Relaxed crystal structures

Ba3SrCa2Mo2O12 (P-4m2), relaxed in HSE06:
{"group": "P-4m2", "cell": {"a": 5.896, "c": 8.337}, "sites": [["Ba", "1a", 0, 0, 0], ["Ba", "1b", 0.5, 0.5, 0], ["Ba", "1c", 0.5, 0.5, 0.5], ["Sr", "1d", 0, 0, 0.5], ["Ca", "2g", 0, 0.5, 0.2496], ["Mo", "2g", 0, 0.5, 0.7466], ["O", "2g", 0, 0.5, 0.5196], ["O", "2g", 0, 0.5, 0.9761], ["O", "8l", 0.2271, 0.2706, 0.7466]]}

Ba12Sr4Ca7BeMo8O48 (Cm), relaxed in HSE06:
{"group": "Im", "cell": {"a": 11.855, "b": 11.714, "c": 16.588, "beta": 89.51}, "sites": [["Be", "2a", 0.074, 0, 0.0418], ["Ca", "2a", 0.5039, 0, 0.0016], ["Ca", "2a", 0.5006, 0, 0.5035], ["Ca", "2a", -0.004, 0, 0.4999], ["Ca", "4b", 0.2499, 0.2505, 0.2504], ["Ca", "4b", 0.7505, 0.2538, 0.25], ["Mo", "4b", 0.2527, 0.2484, 0.0013], ["Mo", "4b", 0.7502, 0.2514, 0.0029], ["Mo", "2a", 0.0029, 0, 0.2488], ["Mo", "2a", 0.5033, 0, 0.251], ["Mo", "2a", 0, 0, 0.7464], ["Mo", "2a", 0.4983, 0, 0.749], ["Sr", "2a", 0.2635, 0, 0.1374], ["Sr", "2a", 0.7822, 0, 0.1096], ["Sr", "2a", 0.2417, 0, 0.6182], ["Sr", "2a", 0.7498, 0, 0.6364], ["Ba", "4b", 0.0012, 0.2426, 0.1223], ["Ba", "4b", 0.5032, 0.2485, 0.128], ["Ba", "2a", 0.2553, 0, 0.3777], ["Ba", "2a", 0.7452, 0, 0.3694], ["Ba", "2a", 0.2406, 0, 0.8828], ["Ba", "2a", 0.7633, 0, 0.879], ["Ba", "4b", 0.0056, 0.2578, 0.3764], ["Ba", "4b", 0.4937, 0.2599, 0.3803], ["O", "4b", 0.2717, 0.238, 0.1126], ["O", "4b", 0.2178, 0.2413, 0.8891], ["O", "4b", 0.3643, 0.1349, 0.9858], ["O", "4b", 0.3578, 0.3616, 0.9851], ["O", "4b", 0.1349, 0.1145, 0.0166], ["O", "4b", 0.1356, 0.3576, 0.0159], ["O", "4b", 0.7691, 0.2677, 0.1148], ["O", "4b", 0.7288, 0.2462, 0.8873], ["O", "4b", 0.858, 0.1371, 0.9966], ["O", "4b", 0.8624, 0.3664, 0.9859], ["O", "4b", 0.6375, 0.1367, 0.0175], ["O", "4b", 0.6332, 0.3677, 0.0083], ["O", "2a", 0.0082, 0, 0.3588], ["O", "2a", -0.0021, 0, 0.1203], ["O", "4b", 0.1147, 0.1124, 0.2369], ["O", "4b", 0.8875, 0.1124, 0.2443], ["O", "2a", 0.5227, 0, 0.3652], ["O", "2a", 0.4722, 0, 0.1379], ["O", "4b", 0.6145, 0.1143, 0.2397], ["O", "4b", 0.3865, 0.114, 0.2625], ["O", "2a", 0.0125, 0, 0.8566], ["O", "2a", 0.9638, 0, 0.632], ["O", "4b", 0.1136, 0.1118, 0.7305], ["O", "4b", 0.8854, 0.1165, 0.7559], ["O", "2a", 0.536, 0, 0.8628], ["O", "2a", 0.4585, 0, 0.6389], ["O", "4b", 0.615, 0.1126, 0.7295], ["O", "4b", 0.3925, 0.1167, 0.77]]}

Ba12Sr4Ca7Mo8O45(BO3) (Cm), relaxed in HSE06:
{"group": "Im", "cell": {"a": 11.898, "b": 11.739, "c": 16.589, "beta": 89.42}, "sites": [["B", "2a", 0.0759, 0, 0.0468], ["Ca", "2a", 0.5036, 0, 0.0009], ["Ca", "2a", 0.501, 0, 0.5045], ["Ca", "2a", -0.0017, 0, 0.5012], ["Ca", "4b", 0.2494, 0.2501, 0.249], ["Ca", "4b", 0.751, 0.2534, 0.2506], ["Mo", "4b", 0.2578, 0.2539, -0.0001], ["Mo", "4b", 0.7499, 0.2513, 0.0025], ["Mo", "2a", 0.0046, 0, 0.2533], ["Mo", "2a", 0.5034, 0, 0.2512], ["Mo", "2a", 0.0003, 0, 0.7445], ["Mo", "2a", 0.4976, 0, 0.7491], ["Sr", "2a", 0.2693, 0, 0.1373], ["Sr", "2a", 0.786, 0, 0.1049], ["Sr", "2a", 0.2427, 0, 0.6185], ["Sr", "2a", 0.7443, 0, 0.6316], ["Ba", "4b", 0.0022, 0.244, 0.1214], ["Ba", "4b", 0.5042, 0.2473, 0.1279], ["Ba", "2a", 0.261, 0, 0.3786], ["Ba", "2a", 0.7376, 0, 0.3738], ["Ba", "2a", 0.2404, 0, 0.8858], ["Ba", "2a", 0.7629, 0, 0.8758], ["Ba", "4b", 0.0079, 0.2614, 0.3777], ["Ba", "4b", 0.491, 0.2608, 0.3793], ["O", "4b", 0.2684, 0.2363, 0.1106], ["O", "4b", 0.2136, 0.2358, 0.8914], ["O", "4b", 0.3671, 0.1345, 0.9861], ["O", "4b", 0.3624, 0.3648, 0.9813], ["O", "4b", 0.1231, 0.1018, 0.0211], ["O", "4b", 0.1391, 0.3649, 0.0154], ["O", "4b", 0.7691, 0.2582, 0.1149], ["O", "4b", 0.7288, 0.2527, 0.8862], ["O", "4b", 0.8551, 0.1364, 0.9916], ["O", "4b", 0.8631, 0.3654, 0.989], ["O", "4b", 0.6358, 0.1382, 0.0137], ["O", "4b", 0.6353, 0.3685, 0.0113], ["O", "2a", 0.0143, 0, 0.3605], ["O", "2a", -0.0042, 0, 0.109], ["O", "4b", 0.114, 0.1106, 0.2324], ["O", "4b", 0.891, 0.1111, 0.2431], ["O", "2a", 0.5142, 0, 0.366], ["O", "2a", 0.4791, 0, 0.1379], ["O", "4b", 0.6132, 0.1152, 0.2445], ["O", "4b", 0.3849, 0.1132, 0.2591], ["O", "2a", 0.0139, 0, 0.8541], ["O", "2a", 0.9588, 0, 0.6318], ["O", "4b", 0.1144, 0.1114, 0.727], ["O", "4b", 0.887, 0.1181, 0.7562], ["O", "2a", 0.5361, 0, 0.8621], ["O", "2a", 0.4582, 0, 0.6393], ["O", "4b", 0.6144, 0.1127, 0.7294], ["O", "4b", 0.3923, 0.1169, 0.7701]]}

Ba12Sr4Ca7Mo8O45(BO3) (P1), relaxed in HSE06:
{"group": "P1", "cell": {"a": 11.857, "b": 11.793, "c": 11.786, "alpha": 60.3, "beta": 59.63, "gamma": 90.27}, "sites": [["B", "1a", 0.0343, 0.9418, 0.0851], ["Ca", "1a", 0.5034, 0.9982, 0.0021], ["Ca", "1a", 0.9995, 0.5009, 0.0035], ["Ca", "1a", 0.4992, 0.496, 0.0022], ["Ca", "1a", -0.0001, -0.0046, 0.501], ["Ca", "1a", 0.0024, 0.5027, 0.4958], ["Ca", "1a", 0.5027, 0.0012, 0.4968], ["Ca", "1a", 0.4993, 0.4976, 0.501], ["Mo", "1a", 0.2602, 0.2557, -0.0049], ["Mo", "1a", 0.2526, 0.7423, 0.0094], ["Mo", "1a", 0.7481, 0.2488, 0.0044], ["Mo", "1a", 0.7427, 0.7468, 0.0031], ["Mo", "1a", 0.7477, 0.7487, 0.5088], ["Mo", "1a", 0.2535, 0.749, 0.5014], ["Mo", "1a", 0.2553, 0.2527, 0.4906], ["Mo", "1a", 0.7509, 0.2522, 0.495], ["Sr", "1a", 0.1486, 0.8779, 0.2601], ["Sr", "1a", 0.6811, 0.8871, 0.2196], ["Sr", "1a", 0.6387, 0.3813, 0.2353], ["Sr", "1a", 0.1173, 0.3436, 0.2812], ["Ba", "1a", 0.8949, 0.126, 0.2339], ["Ba", "1a", 0.8762, 0.6275, 0.2499], ["Ba", "1a", 0.3817, 0.1192, 0.2519], ["Ba", "1a", 0.3813, 0.621, 0.2586], ["Ba", "1a", 0.8787, 0.6202, 0.756], ["Ba", "1a", 0.3607, 0.6238, 0.7503], ["Ba", "1a", 0.352, 0.1129, 0.7645], ["Ba", "1a", 0.8838, 0.1305, 0.7489], ["Ba", "1a", 0.63, 0.894, 0.7446], ["Ba", "1a", 0.6276, 0.3609, 0.7564], ["Ba", "1a", 0.1092, 0.8849, 0.7674], ["Ba", "1a", 0.1121, 0.3658, 0.7611], ["O", "1a", 0.1421, 0.1497, 0.2205], ["O", "1a", 0.334, 0.3268, 0.7804], ["O", "1a", 0.3757, 0.1378, 1.0067], ["O", "1a", 0.382, 0.3957, 0.9521], ["O", "1a", 0.1081, 0.059, 0.0507], ["O", "1a", 0.1338, 0.3688, -0.0105], ["O", "1a", 0.136, 0.6763, 0.2238], ["O", "1a", 0.3421, 0.8531, 0.782], ["O", "1a", 0.363, 0.8863, 0.9756], ["O", "1a", 0.3588, 0.6358, 1.0164], ["O", "1a", 0.1045, 0.8847, 0.002], ["O", "1a", 0.1215, 0.6301, 0.0308], ["O", "1a", 0.6344, 0.1702, 0.2274], ["O", "1a", 0.858, 0.348, 0.771], ["O", "1a", 0.86, 0.1425, 1.0144], ["O", "1a", 0.8679, 0.3864, 0.9759], ["O", "1a", 0.6315, 0.1109, 0.0332], ["O", "1a", 0.6369, 0.3673, -0.0218], ["O", "1a", 0.6361, 0.6599, 0.2301], ["O", "1a", 0.8455, 0.8385, 0.7734], ["O", "1a", 0.8541, 0.8842, 0.9714], ["O", "1a", 0.8592, 0.637, 1.012], ["O", "1a", 0.6183, 0.8467, -0.0082], ["O", "1a", 0.6224, 0.5991, 0.0423], ["O", "1a", 0.6372, 0.6676, 0.7212], ["O", "1a", 0.8958, 0.8689, 0.2182], ["O", "1a", 0.8933, 0.8703, 0.457], ["O", "1a", 0.8454, 0.6257, 0.5086], ["O", "1a", 0.6703, 0.8903, 0.4535], ["O", "1a", 0.6342, 0.6523, 0.4929], ["O", "1a", 0.1416, 0.6637, 0.7276], ["O", "1a", 0.3521, 0.8411, 0.2749], ["O", "1a", 0.3924, 0.8635, 0.469], ["O", "1a", 0.3388, 0.6105, 0.5277], ["O", "1a", 0.1514, 0.8764, 0.4826], ["O", "1a", 0.1162, 0.6301, 0.5262], ["O", "1a", 0.1447, 0.1662, 0.7082], ["O", "1a", 0.3428, 0.3387, 0.2644], ["O", "1a", 0.3977, 0.3736, 0.4492], ["O", "1a", 0.3484, 0.1219, 0.5048], ["O", "1a", 0.1544, 0.3835, 0.4701], ["O", "1a", 0.1124, 0.131, 0.5198], ["O", "1a", 0.6605, 0.1483, 0.7243], ["O", "1a", 0.8369, 0.3495, 0.2727], ["O", "1a", 0.8935, 0.3735, 0.4585], ["O", "1a", 0.8642, 0.1343, 0.4869], ["O", "1a", 0.6445, 0.3707, 0.5053], ["O", "1a", 0.614, 0.1243, 0.5355]]}

Ba12Sr4Ca7GeMo8O48 (Cm), relaxed in HSE06:
{"group": "Im", "cell": {"a": 11.892, "b": 11.732, "c": 16.694, "beta": 89.33}, "sites": [["Ge", "2a", 0.0388, 0, 0.0191], ["Ca", "2a", 0.5016, 0, 0.0026], ["Ca", "2a", 0.4998, 0, 0.5031], ["Ca", "2a", -0.0025, 0, 0.5002], ["Ca", "4b", 0.2522, 0.2515, 0.2498], ["Ca", "4b", 0.7496, 0.2526, 0.2502], ["Mo", "4b", 0.254, 0.2536, 0.002], ["Mo", "4b", 0.7499, 0.2507, 0.0022], ["Mo", "2a", 0.0054, 0, 0.2531], ["Mo", "2a", 0.5018, 0, 0.25], ["Mo", "2a", 0.0043, 0, 0.7444], ["Mo", "2a", 0.4992, 0, 0.7494], ["Sr", "2a", 0.2573, 0, 0.1344], ["Sr", "2a", 0.7678, 0, 0.1074], ["Sr", "2a", 0.2407, 0, 0.6178], ["Sr", "2a", 0.7524, 0, 0.6342], ["Ba", "4b", 0.0004, 0.2486, 0.1273], ["Ba", "4b", 0.504, 0.2488, 0.1267], ["Ba", "2a", 0.26, 0, 0.3773], ["Ba", "2a", 0.7415, 0, 0.3701], ["Ba", "2a", 0.258, 0, 0.8802], ["Ba", "2a", 0.756, 0, 0.8768], ["Ba", "4b", 0.0051, 0.2566, 0.377], ["Ba", "4b", 0.4945, 0.2559, 0.3782], ["O", "4b", 0.2789, 0.2716, 0.1126], ["O", "4b", 0.2177, 0.234, 0.8907], ["O", "4b", 0.365, 0.1384, 0.9922], ["O", "4b", 0.3584, 0.3653, 0.9767], ["O", "4b", 0.1484, 0.1234, 0.0342], ["O", "4b", 0.1319, 0.3576, 0.0103], ["O", "4b", 0.7715, 0.2449, 0.1142], ["O", "4b", 0.7267, 0.2555, 0.8868], ["O", "4b", 0.8545, 0.1364, 0.9858], ["O", "4b", 0.8606, 0.3665, 0.9924], ["O", "4b", 0.6351, 0.1357, 0.0125], ["O", "4b", 0.6344, 0.3664, 0.0142], ["O", "2a", 0.0276, 0, 0.3607], ["O", "2a", -0.0221, 0, 0.1247], ["O", "4b", 0.1168, 0.1116, 0.2306], ["O", "4b", 0.8933, 0.1139, 0.2567], ["O", "2a", 0.5136, 0, 0.3652], ["O", "2a", 0.4759, 0, 0.1385], ["O", "4b", 0.6145, 0.1134, 0.2429], ["O", "4b", 0.3867, 0.115, 0.2601], ["O", "2a", 0.0418, 0, 0.8487], ["O", "2a", 0.9602, 0, 0.631], ["O", "4b", 0.1169, 0.1129, 0.7199], ["O", "4b", 0.8917, 0.1153, 0.7621], ["O", "2a", 0.5237, 0, 0.8641], ["O", "2a", 0.4656, 0, 0.6392], ["O", "4b", 0.6157, 0.1118, 0.7353], ["O", "4b", 0.3917, 0.1174, 0.7662]]}
